Relaxed surfaces of YIrO4 (P21/c)

Miller indices refer to the conventional cell with roughly a = 7.6 Å, b = 5.4 Å, c = 7.4 Å, beta = 99.1°. A slab's termination, or an adsorbate's site, needn't be the most stable one. Unless it was free, the lattice is the bulk crystal's, which may come from another functional.

A (100) slab (4 Ir, 16 O and 4 Y atoms), relaxed in RPBE:
24
Lattice="5.382 0 0 0 7.4322 0 0 0 21.2006" pbc="T T F"
O 2.738 1.081 7.694
O 5.335 4.799 7.692
O 0.079 0.667 8.182
O 2.611 4.383 8.182
Y 1.261 2.658 8.272
Y 1.43 6.375 8.273
Ir 3.896 1.031 9.286
O 4.662 2.85 9.306
Ir 4.177 4.747 9.284
O 3.411 6.565 9.309
O 2.148 1.699 10.178
O 0.545 5.415 10.178
O 4.839 0.758 11.023
O 3.236 4.474 11.023
Ir 1.205 1.427 11.915
O 0.72 3.325 11.892
Ir 1.486 5.143 11.916
O 1.971 7.04 11.895
Y 4.121 3.515 12.928
Y 3.952 7.231 12.929
O 2.77 1.791 13.019
O 5.302 5.507 13.019
O 0.047 1.377 13.506
O 2.644 5.091 13.509

A (100) slab with OH added as an adsorbate (1 H, 4 Ir, 17 O and 4 Y atoms, net moment 1 μB), relaxed in r2SCAN with the first 12 atoms held:
26
Lattice="5.334 0 0 0 7.3354 0 0 0 21.0667" pbc="T T F"
O 2.725 1.111 6.439
O 5.275 4.78 6.439
O 0.076 0.699 6.909
O 2.591 4.367 6.909
Y 1.232 2.682 6.999
Y 1.436 6.35 6.999
Ir 3.86 1.062 7.993
O 4.63 2.85 8.033
Ir 4.141 4.73 7.994
O 3.371 6.518 8.035
O 2.109 1.713 8.872
O 0.558 5.382 8.872
O 4.825 0.794 9.706
O 3.206 4.451 9.71
O 0.542 3.282 10.342
Ir 1.443 5.084 10.521
Ir 1.201 1.484 10.588
O 1.989 6.968 10.7
O 5.147 5.583 11.327
O 2.773 1.942 11.562
Y 3.951 7.291 11.806
Y 4.185 3.662 11.859
O 2.107 4.488 12.101
O 0.097 1.543 12.196
O 3.857 5.638 13.417
H 3.118 5.552 14.026

A (100) slab (4 Ir, 16 O and 4 Y atoms), relaxed in r2SCAN with the first 12 atoms held:
24
Lattice="5.334 0 0 0 7.3354 0 0 0 21.0667" pbc="T T F"
O 2.725 1.111 6.439
O 5.275 4.78 6.439
O 0.076 0.699 6.909
O 2.591 4.367 6.909
Y 1.232 2.682 6.999
Y 1.436 6.35 6.999
Ir 3.86 1.062 7.993
O 4.63 2.85 8.033
Ir 4.141 4.73 7.994
O 3.371 6.518 8.035
O 2.109 1.713 8.872
O 0.558 5.382 8.872
O 4.776 0.785 9.695
O 3.225 4.452 9.695
O 0.703 3.315 10.532
O 1.963 6.982 10.534
Ir 1.192 1.436 10.573
Ir 1.474 5.103 10.573
Y 4.101 3.484 11.569
Y 3.898 7.152 11.569
O 2.743 1.8 11.656
O 5.256 5.467 11.655
O 0.059 1.385 12.128
O 2.606 5.051 12.129

A (210) slab (16 Ir, 64 O and 16 Y atoms, net moment 1.2 μB), relaxed in r2SCAN:
96
Lattice="7.3354 0 0 -1.1687 13.0019 0 0 0 27.3585" pbc="T T F"
O -0.497 11.332 7.695
O 1.72 1.68 8.071
O 3.693 4.88 8.217
O 5.225 1.673 8.381
O 5.417 7.087 8.396
O 0.395 8.679 8.612
Y 7.202 0.588 8.675
O -0.364 4.939 8.673
O 2.058 10.947 8.728
Ir 3.653 6.65 8.905
Ir -0.085 6.849 8.868
Y 3.419 0.58 8.998
Y 1.61 3.753 8.987
O 1.759 6.258 9.029
O 4.276 12.096 9.128
Ir 0.174 10.48 9.153
Y 5.29 3.613 9.346
O 3.362 8.478 9.392
Ir 3.785 10.347 9.408
O 5.707 9.913 9.782
O 0.032 2.442 9.931
O 0.14 12.361 9.925
O 3.219 2.859 10.151
O 4.294 5.596 10.602
O -0.455 7.018 10.737
O 0.681 10.004 11.011
O 3.688 0.448 11.21
O 3.837 10.366 11.345
O 5.397 2.943 11.529
O 0.592 4.351 11.505
O 6.843 0.606 11.861
Ir -0.067 2.489 11.882
Y 5.985 9.109 11.85
Ir 3.582 2.323 11.993
O 2.121 6.599 11.959
Y 0.354 12.472 12.144
Y 2.231 8.918 12.181
O 1.726 1.794 12.266
Ir 0.284 6.07 12.299
O 4.285 7.818 12.349
Ir 3.923 5.921 12.389
Y 4.017 12.358 12.496
O 3.282 4.029 12.805
O 5.819 5.501 12.807
O 0.19 7.967 13.046
O 6.134 11.027 12.957
O 1.976 11.411 13.228
O 4.214 1.305 13.601
O 6.945 2.691 13.767
O 0.684 5.548 14.118
O 3.837 5.992 14.375
O 2.45 9.022 14.367
O 4.168 11.504 14.553
O -0.63 12.982 14.568
Y 5.977 4.635 14.855
O 5.674 9.197 14.994
Ir 6.056 11.103 14.961
O 2.097 2.212 15.094
Ir 2.368 10.937 15.072
Y 2.3 4.536 15.234
Y 0.391 8.116 15.273
Ir 0.242 1.689 15.38
O 0.527 10.425 15.405
Ir 3.889 1.516 15.493
O 4.315 3.397 15.492
Y 4.013 7.89 15.54
O 2.062 12.661 15.85
O 5.765 1.069 15.851
O 6.121 6.607 15.988
O 0.139 3.567 16.156
O 1.985 6.975 16.358
O 3.118 10.007 16.629
O 5.731 11.409 16.797
O 0.613 1.185 17.221
O 3.769 1.565 17.43
O 2.537 4.631 17.451
O 4.296 7.068 17.603
O -0.633 8.492 17.784
Ir 6.225 6.625 17.931
Y 5.895 0.369 18.042
Ir 2.498 6.506 18.221
O 5.718 4.885 18.292
Y 2.176 0.252 18.43
Y 0.395 3.411 18.377
Ir 6.349 10.369 18.351
O 0.898 10.685 18.372
Ir 2.755 10.148 18.505
O 0.615 6.043 18.621
Y 3.965 3.402 18.719
O 3.012 12.053 18.714
O 2.278 8.312 18.758
O 4.627 9.879 18.869
O 5.932 2.31 19
O -1.003 12.186 19.109
O 2.099 2.316 19.321
O 3.149 5.654 19.69

A (012) slab (16 Ir, 64 O and 16 Y atoms), relaxed in r2SCAN:
96
Lattice="7.5238 0 0 1.1394 12.8964 0 0 0 27.3593" pbc="T T F"
O 5.042 1.325 7.731
O 7.315 11.586 8.2
O 5.971 4.881 8.35
O 3.311 5.901 8.422
O 1.524 8.291 8.436
O 3.104 10.636 8.588
O 0.688 1.674 8.656
Ir 5.827 12.782 8.8
Ir 4.994 6.389 8.909
Y 6.264 2.807 9.007
O 4.455 8.317 9.061
O 2.943 0.571 9.227
Y 6.839 9.485 9.185
Y 1.676 12.313 9.195
Y 1.224 6.167 9.427
O 6.762 7.21 9.43
Ir 2.754 9.147 9.594
Ir 2.159 2.294 9.707
O 1.075 3.965 9.861
O 5.516 11.264 9.944
O 6.07 0.568 9.953
O 3.897 3.139 10.066
O 1.129 10.156 10.214
O 4.93 5.81 10.721
O 2.487 7.49 10.699
O 6.228 3.109 11.174
O 6.19 9.248 11.333
O 3.49 10.033 11.316
O 1.886 12.591 11.341
O 2.081 2.191 11.627
Ir 4.562 4.144 11.697
O 0.61 6.062 11.717
Ir 5.157 10.819 11.797
Y 6.223 7.176 12.026
Y 5.698 0.919 12.174
Y 0.556 3.863 12.194
O 2.908 4.961 12.196
O 4.609 12.726 12.156
Y 1.322 10.546 12.416
Ir 2.292 6.846 12.531
O 6.878 11.593 12.543
Ir 1.773 0.603 12.706
O 4.384 2.669 12.926
O 1.227 8.414 12.929
O 5.773 5.036 12.966
O 3.998 7.581 13
O 7.583 1.591 13.154
O 4.909 10.223 13.629
O 2.611 11.841 13.726
O 6.323 7.577 14.202
O 5.154 0.753 14.426
O 2.384 1.587 14.355
O 0.609 4.131 14.389
O 1.997 6.499 14.428
Ir 4.608 8.565 14.649
Ir 4.09 2.322 14.823
O 8.166 10.471 14.812
Y 6.198 11.517 14.939
O 3.474 4.206 15.158
Y 5.826 5.305 15.161
Y 8.208 8.248 15.181
O 2.911 9.338 15.198
Y 7.683 1.992 15.329
O 5.772 3.106 15.638
Ir 2.363 11.245 15.558
Ir 1.82 5.023 15.657
O 4.302 6.976 15.728
O 5.631 9.473 16.015
O 4.029 12.032 16.039
O 1.33 12.816 16.022
O 7.678 6.058 16.181
O 1.452 3.357 16.634
O 3.894 1.678 16.655
O 6.391 11.907 17.141
O 2.485 6.028 17.289
O 7.833 8.599 17.402
O 2.003 10.799 17.411
O 5.309 5.204 17.494
Ir 4.222 6.874 17.648
Ir 3.627 0.021 17.761
O 7.144 1.958 17.924
Y 5.158 3 17.928
O 3.436 8.596 18.127
Y 5.843 9.751 18.161
Y 8.204 12.579 18.17
O 1.926 0.851 18.294
Y 7.638 6.359 18.348
Ir 1.387 2.779 18.446
Ir 1.692 9.281 18.555
O 5.691 7.494 18.701
O 4.416 11.429 18.768
O 4.859 0.876 18.918
O 3.07 3.267 18.932
O 0.41 4.286 19.005
O 7.728 10.478 19.155
O 1.338 7.841 19.623

A (110) slab (12 Ir, 48 O and 12 Y atoms), relaxed in r2SCAN:
72
Lattice="7.3354 0 0 -1.1687 9.1484 0 0 0 28.6861" pbc="T T F"
O 5.202 8.822 8.016
O -0.457 6.582 8.102
O 3.582 6.646 8.274
Ir -0.433 8.356 8.553
Ir 3.344 8.538 8.627
O 4.082 1.137 8.741
O 1.488 8.011 8.706
Y 1.642 5.688 9.134
O 1.645 3.542 9.271
O 5.161 3.849 9.595
Y 5.202 5.948 9.706
O 0.887 0.366 9.953
O 4.235 8.232 10.35
Y 3.439 2.729 10.355
Y -0.236 3.083 10.436
O 0.004 5.295 10.59
O 3.121 5.68 10.739
O 3.296 0.569 11.394
O 5.518 1.774 11.356
O 0.588 7.486 11.698
Ir 1.445 0.205 11.815
O 1.317 2.176 11.787
Ir 5.102 0.029 11.969
O 5.357 6.131 11.98
O 3.632 3.699 12.471
Ir -0.109 5.874 12.49
O 5.824 8.927 12.479
Ir 3.547 5.683 12.609
O -0.509 3.997 12.856
O 3.278 7.552 12.948
O 1.684 5.336 13.075
O 1.828 0.286 13.683
Y 1.533 3.168 13.743
O 5.034 0.739 13.821
Y 5.19 2.96 13.93
O -0.412 6.616 14.234
O 4.239 5.285 14.457
Y 5.974 8.943 14.762
O -0.037 2.015 14.87
Y 2.295 8.734 14.947
O 3.169 2.468 15.008
O 2.145 6.566 15.616
O 0.551 4.35 15.743
O 4.337 7.904 15.834
Ir 0.281 6.219 16.082
O 5.34 2.975 16.212
Ir 3.937 6.027 16.2
O 0.196 8.203 16.22
Ir -0.105 2.723 16.722
O 5.807 5.77 16.71
O 3.68 0.577 16.903
Ir 3.552 2.548 16.876
O 3.24 4.415 16.993
O 6.814 0.978 17.333
O 1.701 2.184 17.297
O 0.707 6.221 17.952
O 3.824 6.607 18.1
Y 1.558 0.024 18.336
O -0.408 3.668 18.342
Y 4.064 8.819 18.255
O 4.11 2.386 18.739
Y 5.962 5.954 18.984
O 6.003 8.052 19.095
O 2.183 8.36 19.42
Y 2.186 6.213 19.556
O 0.914 1.616 19.95
O 2.34 3.89 19.986
Ir 0.485 3.364 20.063
Ir 4.262 3.546 20.138
O 0.247 5.256 20.417
O 4.285 5.32 20.589
O 5.961 3.08 20.676

A (100) slab (8 Ir, 32 O and 8 Y atoms), relaxed in r2SCAN:
48
Lattice="5.334 0 0 0 7.3354 0 0 0 28.4991" pbc="T T F"
O 2.735 1.094 7.701
O 5.265 4.768 7.7
O 0.086 0.665 8.213
Y 1.214 2.662 8.205
O 2.581 4.333 8.213
Y 1.456 6.331 8.205
Ir 3.866 1.045 9.286
O 4.644 2.837 9.298
Ir 4.135 4.713 9.286
O 3.356 6.505 9.307
O 2.116 1.717 10.105
O 0.553 5.385 10.105
O 4.792 0.774 10.976
O 3.209 4.439 10.976
Ir 1.206 1.426 11.767
O 0.665 3.296 11.789
Ir 1.461 5.093 11.767
O 2.001 6.964 11.792
O 2.718 1.829 12.885
O 5.282 5.496 12.884
Y 4.149 3.467 13.1
Y 3.852 7.135 13.101
O 0.123 1.344 13.429
O 2.543 5.01 13.429
O 5.21 3.656 15.07
O 2.79 7.322 15.07
Y 1.185 1.531 15.398
Y 1.482 5.199 15.399
O 2.615 3.169 15.615
O 0.051 6.837 15.614
O 4.668 1.702 16.707
Ir 4.128 3.573 16.732
O 3.332 5.369 16.71
Ir 3.873 7.24 16.732
O 2.125 0.557 17.524
O 0.542 4.227 17.523
O 3.22 3.28 18.394
O 4.783 6.949 18.394
Ir 1.199 0.286 19.213
O 0.689 2.161 19.192
Ir 1.468 3.952 19.213
O 1.977 5.829 19.202
O 2.753 0.666 20.286
Y 4.123 2.334 20.294
O 5.248 4.332 20.286
Y 3.881 6.004 20.294
O 0.068 0.237 20.798
O 2.598 3.897 20.799

A (11-3) slab (20 Ir, 80 O and 20 Y atoms), relaxed in r2SCAN:
120
Lattice="9.2228 0 0 0.9617 14.358 0 0 0 27.7656" pbc="T T F"
O 0.927 7.217 8.08
O 2.627 13.946 8.109
Ir 4.351 14.088 8.86
O 3.056 1.569 9.011
Y 0.791 1.671 9.158
O 5.378 9.759 9.206
O 8.367 12.33 9.188
Y 1.558 12.263 9.294
O 7.5 4.551 9.366
Ir 1.127 8.28 9.405
O 8.389 8.414 9.44
O 6.147 14.254 9.386
O 2.951 8.404 9.546
O 7.488 1.821 9.57
O 4.024 12.346 9.615
Ir 8.025 14.22 9.632
O 5.111 6.919 9.721
O 1.162 3.808 9.837
O 0.891 10.237 9.872
O 9.991 14.202 9.872
O 5.05 3.311 9.973
Y 7.497 10.404 9.984
Y 7.236 6.675 10.148
Ir 4.577 8.681 10.442
Ir 6.82 3.384 10.612
Y 4.009 5.392 11.126
Y 4.006 1.635 11.227
O 1.157 1.667 11.277
O 6.335 8.742 11.302
O 3.736 10.216 11.418
O 6.15 5.029 11.549
O 1.26 8.286 11.456
O 6.071 11.882 11.47
O 2.104 12.338 11.459
O 8.191 13.732 11.503
Ir 4.165 12.093 11.577
Ir 1.111 3.621 11.669
O 8.368 3.645 11.807
O 1.588 5.573 11.843
O 6.123 2.007 11.934
O 3.082 3.48 11.883
O 4.279 13.981 11.948
O 8.295 6.677 12.039
O 4.072 7.537 11.98
O 8.284 10.725 11.993
Y 1.252 10.369 12.237
Y 1.099 14.266 12.207
Ir 0.78 7.016 12.834
Ir 7.527 12.433 12.752
O 4.107 5.473 13.419
Y 7.034 9.134 13.386
Y 7.258 5.19 13.475
O 4.388 11.968 13.536
O 9.303 12.662 13.54
O 1.088 3.152 13.568
O 6.704 13.947 13.629
O 8.163 1.304 13.724
O 4.252 1.733 13.703
O 9.195 8.663 13.669
Ir 6.24 1.528 13.839
Ir 4.232 7.329 13.908
O 6.22 7.124 14.044
O 2.31 7.553 14.023
O 1.278 0.194 14.079
O 4.73 9.268 14.119
O 9.384 5.705 14.179
O 2.131 10.554 14.207
O 7.046 11.247 14.212
O 6.365 3.384 14.329
Y 3.215 3.667 14.273
Y 4.4 14.08 14.361
Ir 0.469 1.841 14.914
Ir 3.907 10.782 14.996
Y 1.112 8.949 15.541
Y 0.959 12.846 15.511
O 2.177 2.18 15.709
O 6.401 1.32 15.768
O 4.349 6.85 15.814
O 7.155 9.234 15.799
O 3.15 12.49 15.755
O 8.884 3.283 15.904
O 2.104 5.211 15.941
O 7.39 5.377 15.865
Ir 9.362 5.236 16.079
O 4.322 3.828 16.199
O 3.243 9.483 16.244
Ir 7.268 11.122 16.171
O 9.212 0.571 16.291
O 9.329 10.877 16.289
O 5.363 11.333 16.278
O 7.698 12.999 16.329
O 4.137 0.115 16.446
Y 6.466 7.222 16.521
O 9.316 7.19 16.471
Y 6.463 3.465 16.621
Ir 3.653 5.473 17.136
Ir 5.896 0.176 17.306
Y 3.236 2.182 17.6
O 5.423 5.546 17.774
Y 3.937 12.811 17.764
O 9.311 5.049 17.911
O 1.443 9.014 17.876
O 1.319 12.978 17.876
O 5.361 1.937 18.026
Ir 3.409 8.995 18.116
O 7.409 10.869 18.133
O 7.521 0.453 18.202
O 2.984 7.036 18.177
O 2.083 0.443 18.308
Ir 0.123 0.577 18.342
O 2.973 4.306 18.381
O 5.287 8.96 18.361
Y 9.876 10.952 18.454
O 6.056 13.456 18.542
Y 9.681 7.186 18.59
O 3.067 10.884 18.559
O 7.417 7.288 18.737
Ir 7.083 9.126 18.887
O 8.807 9.269 19.638
O 0.322 1.642 19.666

A (21-1) slab (16 Ir, 64 O and 16 Y atoms), relaxed in r2SCAN:
96
Lattice="9.0697 0 0 1.8505 10.8765 0 0 0 28.1087" pbc="T T F"
O 9.672 4.544 8.24
O 4.719 7.398 8.238
O 7.06 6.05 8.333
Ir 6.397 7.772 8.854
O 5.734 9.635 8.918
Y 3.562 9.199 9.038
O 10.491 9.376 8.952
Ir 8.077 4.641 9.107
O 8.055 8.472 9.316
O 8.283 2.777 9.369
O 3.715 2.557 9.453
Y 1.53 2.653 9.45
O 1.825 0.44 9.735
O 6.604 0.376 9.697
Y 4.392 0.567 10.102
O 8.688 6.119 10.203
Ir 9.209 9.575 10.271
O 6.575 4.367 10.37
O 1.965 4.322 10.729
O 3.349 6.478 10.741
Y 4.356 4.166 10.793
Ir 1.457 6.211 10.809
O 6.099 7.46 10.775
O 3.648 9.15 11.191
Y 7.516 1.95 11.303
O 10.017 8.116 11.301
O 10.33 10.743 11.35
O 0.796 2.03 11.635
O 7.619 9.823 11.641
Ir 1.338 0.149 11.711
O 5.363 2.012 11.712
Ir 4.543 7.576 11.906
O 3.185 0.664 12.039
Y 7.348 5.745 12.146
O 5.17 5.745 12.492
O 9.737 5.724 12.5
O 3.5 3.56 12.739
O 7.857 3.662 12.758
Y 1.293 3.641 13.102
O 5.499 8.855 13.106
Ir 4.215 1.804 13.287
O 3.317 7.519 13.379
O 7.854 7.507 13.392
Ir 7.333 9.362 13.461
O 2.936 10.672 13.573
Y 10.213 7.645 13.65
O 9.252 9.682 13.763
O 7.812 1.452 14.003
O 4.993 0.279 14.105
O 5.405 2.927 14.346
O 2.654 1.936 14.54
Y 4.444 4.963 14.459
Ir 7.324 3.246 14.648
O 2.27 5.09 14.73
O 6.802 5.101 14.717
Ir 10.442 10.804 14.822
O 9.157 3.755 15.002
Y 4.294 8.969 15.007
O 6.799 8.946 15.351
O 2.087 9.049 15.372
O 4.918 6.884 15.61
O 9.486 6.863 15.617
Y 7.307 6.863 15.963
O 0.551 1.07 16.069
Ir 1.043 5.032 16.202
Ir 2.4 1.582 16.4
O 9.293 10.596 16.398
O 7.037 2.786 16.468
O 4.791 10.577 16.477
O 4.327 1.861 16.762
O 4.637 4.489 16.808
Y 7.141 10.651 16.814
O 1.935 3.458 16.92
O 8.556 5.152 17.336
Ir 4.13 6.397 17.301
Y 10.299 8.442 17.317
O 2.237 6.129 17.369
O 3.619 8.285 17.383
O 8.077 8.249 17.738
Ir 5.448 3.032 17.839
O 5.967 6.489 17.908
Y 8.414 1.166 18.005
O 1.911 1.292 18.373
O 6.204 1.356 18.413
Y 4.055 9.955 18.66
O 1.871 10.052 18.657
O 6.6 4.137 18.792
O 6.372 9.832 18.75
Ir 6.577 7.966 19.005
Y 2.025 3.412 19.073
O 8.923 2.972 19.192
O 4.165 3.231 19.157
Ir 8.26 4.836 19.254
O 7.6 6.561 19.775
O 9.937 5.209 19.877
O 4.983 8.06 19.868

A (10-2) slab (12 Ir, 48 O and 12 Y atoms), relaxed in r2SCAN:
72
Lattice="5.334 0 0 0 15.6827 0 0 0 25.3564" pbc="T T F"
O 3.207 2.956 6.853
O 4.792 10.794 6.855
Ir 3.669 4.13 7.976
Ir 4.331 11.969 7.977
O 2.519 5.632 8.075
O 4.928 5.567 8.071
O 3.072 13.407 8.07
O 0.148 13.47 8.075
Y 3.766 7.38 8.888
Y 4.236 15.219 8.886
O 0.897 0.65 8.985
O 1.771 8.492 8.986
O 4.818 3.365 9.294
O 3.182 11.206 9.296
Y 1.12 4.94 9.712
Y 1.547 12.781 9.712
O 3.222 1.303 10.233
O 4.78 9.145 10.234
O 5.32 6.705 10.298
O 2.683 14.546 10.297
Ir 1.489 0.357 10.711
O 2.646 6.839 10.739
Ir 1.179 8.199 10.712
O 0.022 14.678 10.737
O 2.585 3.887 11.002
O 0.082 11.728 11.003
Ir 4.145 2.765 11.094
Ir 3.857 10.607 11.095
O 0.488 1.853 11.484
O 2.179 9.695 11.486
O 5.175 4.391 11.754
O 2.825 12.232 11.755
Y 4.161 6.319 12.332
Y 3.841 14.16 12.331
O 0.706 7.646 12.532
O 1.962 15.487 12.53
O 3.373 2.192 12.824
O 4.629 10.034 12.826
Y 1.494 3.519 13.024
Y 1.174 11.361 13.025
O 2.508 5.447 13.602
O 0.158 13.288 13.602
O 4.846 0.143 13.87
O 3.155 7.985 13.872
Ir 1.478 7.073 14.263
Ir 1.19 14.914 14.261
O 5.252 5.952 14.355
O 2.749 13.793 14.353
Ir 3.846 1.639 14.644
O 5.313 2.999 14.617
Ir 4.156 9.481 14.646
O 2.689 10.842 14.619
O 2.113 0.693 15.122
O 2.653 3.133 15.058
O 0.555 8.535 15.124
O 0.016 10.975 15.059
Y 3.787 4.898 15.645
Y 4.214 12.74 15.644
O 2.151 6.473 16.062
O 0.515 14.315 16.061
O 4.438 1.346 16.37
O 3.564 9.188 16.372
Y 1.099 2.458 16.469
Y 1.569 10.301 16.47
O 5.186 4.207 17.281
O 2.261 4.271 17.285
O 0.405 12.114 17.286
O 2.815 12.05 17.282
Ir 1.002 5.708 17.38
Ir 1.664 13.552 17.379
O 0.54 6.882 18.504
O 2.125 14.727 18.502

A (11-2) slab (16 Ir, 64 O and 16 Y atoms), relaxed in r2SCAN:
96
Lattice="9.2228 0 0 -2.1233 10.8265 0 0 0 27.3372" pbc="T T F"
O 0.357 8.685 7.756
O 2.249 10.801 7.864
O 6.58 1.972 8.288
O 5.15 4.055 8.518
O 2.065 5.074 8.609
O 1.989 2.181 8.702
O -0.265 3.432 8.702
Ir 1.65 9.39 8.831
Ir 7.009 3.616 8.915
Y 4.205 2.01 8.955
O 4.788 7.758 8.973
Y -1.022 7.437 9.178
O 7.234 5.505 9.414
Y 4.063 5.682 9.551
Ir 1.358 3.765 9.689
O 7.072 9.209 9.703
Y 0.742 0.544 9.781
O 1.074 7.672 9.842
Ir 5.021 9.31 9.944
O 0.796 10.7 9.992
O 3.082 9.509 10.197
O 7.64 0.308 10.46
O 3.168 3.766 10.508
O 7.551 3.105 10.715
O 5.089 1.601 10.877
O 0.602 5.09 10.941
O 0.89 2.365 11.037
O 2.987 6.719 11.433
O -0.923 7.151 11.448
O 5.205 5.485 11.488
Ir 1.094 6.896 11.603
O 5.316 8.421 11.627
Ir 6.849 1.64 11.745
Y 7.382 5.131 11.821
O 0.987 0.01 11.96
Y 1.94 10.598 11.974
O 1.113 8.627 12.442
Y 7.381 8.861 12.533
Y 3.939 3.588 12.575
O 6.192 0.075 12.711
Ir 4.529 6.959 12.677
O 3.054 1.532 12.906
Ir 1.064 1.737 12.859
O 6.101 3.125 12.851
O 8.388 1.84 13.044
O 1.55 3.559 13.488
O 1.255 6.3 13.492
O 6.316 6.976 13.484
O 8.172 4.832 13.847
O 4.01 5.51 13.84
O 3.717 8.25 13.842
O 6.1 9.968 14.288
O 2.211 10.277 14.425
O -0.837 8.682 14.482
Ir 4.201 10.072 14.473
O 1.198 0.906 14.62
Ir 0.736 4.85 14.654
Y 7.106 2.948 14.801
Y 1.326 8.222 14.757
O 4.153 3.183 14.891
O 6.401 0.972 15.372
Y 3.326 1.211 15.358
Y 7.105 6.679 15.511
Ir -1.583 10.168 15.586
O -0.049 3.385 15.701
Ir 4.171 4.914 15.729
O 0.059 6.323 15.844
O 6.187 4.66 15.882
O 2.278 5.091 15.898
O 4.374 9.446 16.296
O 4.661 6.722 16.392
O 0.178 10.207 16.455
O 6.937 8.705 16.618
O 2.097 8.042 16.824
O 8.97 0.673 16.87
O 2.181 2.299 17.132
O 4.473 1.112 17.339
Ir 0.244 2.498 17.384
O 4.19 4.139 17.491
Y 6.647 0.439 17.552
O 7.416 2.601 17.618
Ir 3.905 8.045 17.644
Y 1.201 6.127 17.782
O 7.251 6.306 17.919
Y 6.289 4.369 18.153
O 0.475 4.052 18.355
Ir 7.478 8.193 18.418
Y 1.057 9.8 18.379
Ir 3.616 2.419 18.497
O 5.528 8.38 18.629
O 3.272 9.628 18.63
O 3.199 6.735 18.725
O 0.114 7.754 18.813
O -1.316 9.838 19.045
O 3.01 1.012 19.467
O 4.93 3.103 19.565

A (001) slab (8 Ir, 32 O and 8 Y atoms), relaxed in r2SCAN:
48
Lattice="5.334 0 0 0 7.5238 0 0 0 28.9887" pbc="T T F"
O 0.924 3.064 7.729
O 2.785 6.931 8.132
Y 4.299 2.049 8.23
O 5.233 0.061 8.462
O 3.301 4.18 8.715
Ir 4.186 5.988 8.853
Ir 1.548 3.504 9.414
O 0.538 5.233 9.443
O 2.635 1.832 9.634
Y 1.5 7.441 10.017
O 0.009 2.409 10.061
O 3.192 5.935 10.546
O 1.979 3.714 11.303
Y 3.858 2.442 11.69
O 0.069 7.362 11.682
O 2.816 0.498 12.114
O 4.814 4.658 12.305
Ir 3.884 6.346 12.307
Ir 1.226 4.029 13.075
O 2.139 5.706 13.133
O 0.147 2.35 13.236
O 2.737 2.981 13.647
Y 1.182 0.428 13.675
O 4.678 6.674 14.068
O 0.656 4.268 14.922
O 2.598 0.435 15.344
Y 4.153 2.988 15.315
O 5.188 1.066 15.755
O 3.196 5.234 15.856
Ir 4.109 6.911 15.915
Ir 1.451 4.594 16.683
O 0.521 6.282 16.686
O 2.519 2.918 16.876
Y 1.477 0.974 17.301
O 5.266 3.578 17.308
O 3.356 7.225 17.687
O 2.144 5.004 18.444
O 5.325 1.009 18.929
Y 3.836 3.498 18.973
O 2.7 1.584 19.356
O 4.798 5.707 19.547
Ir 3.788 7.436 19.576
Ir 1.15 4.952 20.137
O 2.034 6.76 20.275
O 0.103 3.356 20.528
Y 1.037 1.366 20.761
O 2.551 4.01 20.859
O 4.411 0.351 21.261

A (11-1) slab (12 Ir, 48 O and 12 Y atoms, net moment 2 μB), relaxed in r2SCAN with the first 26 atoms held:
72
Lattice="9.0697 0 0 -4.0822 8.2701 0 0 0 26.8037" pbc="T T F"
O 1.72 6.018 11.399
O 4.448 6.966 11.527
Ir -2.699 7.116 11.924
O 1.974 3.291 12.13
O 6.432 3.338 12.225
Y 7.594 0.596 12.362
O -0.429 4.623 12.394
Y 4.271 3.188 12.511
O -0.857 7.431 12.479
O 5.433 0.446 12.648
O 0.822 0.492 12.743
Ir 1.412 4.937 12.949
O 3.335 5.087 13.346
O 6.064 6.036 13.473
O 3.504 1.741 14.026
Ir 0.137 8.141 14.024
O 7.878 1.838 14.225
Y -1.647 4.022 14.22
O 0.916 6.405 14.23
Y 1.306 1.653 14.529
O 0.85 3.838 14.525
O 3.73 7.541 14.52
O 5.224 3.935 14.724
Ir 4.509 5.805 14.726
O -1.417 7.91 15.277
O 5.393 0.588 15.404
O 5.422 2.189 7.7
O -1.485 5.561 7.688
O 0.506 1.123 8.4
Ir 0.161 5.713 8.411
O -0.108 7.587 8.428
O 2.805 2.994 8.472
Y -2.568 7.426 8.493
Y 7.504 1.392 8.784
O 4.559 6.653 8.778
O 1.942 5.792 8.906
Ir 4.522 3.031 9.002
O 6.47 3.24 9.515
O -0.02 4.142 9.476
Ir 3.313 6.23 10.102
O 2.569 8.168 10.106
Y 1.483 2.199 10.177
O 2.022 0.016 10.408
O 4.095 4.453 10.369
O 4.001 1.95 10.564
O -2.14 5.738 10.64
Y 0.369 7.969 10.675
O -0.693 2.043 10.819
Ir -1.431 3.945 10.856
Ir 7.305 0.728 15.774
O 3.302 5.151 16.116
O -1.269 4.992 16.22
O 5.492 6.531 16.241
O 0.1 0.813 16.298
Y 4.38 2.64 16.297
O 2.104 2.555 16.606
Y 1.159 4.783 16.57
O 6.663 2.278 16.749
Ir -1.746 6.858 16.854
O 0.112 6.738 17.445
O 3.011 7.847 17.372
O 2.136 0.229 17.867
Ir 0.853 1.608 17.913
O 4.887 3.828 18.049
Y 4.297 5.876 18.024
O 0.207 3.419 18.088
Y 7.093 3.865 18.099
Ir 1.456 7.672 18.401
O 2.116 5.837 18.536
O -2.451 5.977 18.459
O -0.192 1.022 19.193
O 5.215 0.561 19.59
